Relaxed surfaces of TaScC2 (R-3m)

Miller indices refer to the conventional cell with roughly a = 3.2 Å, c = 15.7 Å. A slab's termination, or an adsorbate's site, needn't be the most stable one. Unless it was free, the lattice is the bulk crystal's, which may come from another functional.

A (10-14) slab (14 C, 7 Sc and 7 Ta atoms), relaxed in r2SCAN:
28
Lattice="3.1935 0 0 0 6.4539 0 0 0 28.6161" pbc="T T F"
Sc 1.597 1.647 7.489
C 0 3.366 7.454
C 0 6.403 7.543
Ta 1.597 4.857 7.656
C 1.597 4.907 9.71
Ta 0 0.046 9.786
C 1.597 1.545 9.802
Sc 0 3.213 9.794
C 0 0.037 11.979
Sc 1.597 4.81 12.038
Ta 1.597 1.587 12.057
C 0 3.129 12.082
C 1.597 1.615 14.256
Ta 0 3.16 14.308
Sc 0 6.387 14.308
C 1.597 4.705 14.36
C 0 3.192 16.534
Sc 1.597 1.511 16.578
Ta 1.597 4.734 16.559
C 0 6.284 16.638
Sc 0 3.108 18.822
C 1.597 4.776 18.814
Ta 0 6.275 18.83
C 1.597 1.414 18.906
Ta 1.597 1.463 20.961
Sc 1.597 4.674 21.127
C 0 6.372 21.073
C 0 2.955 21.162
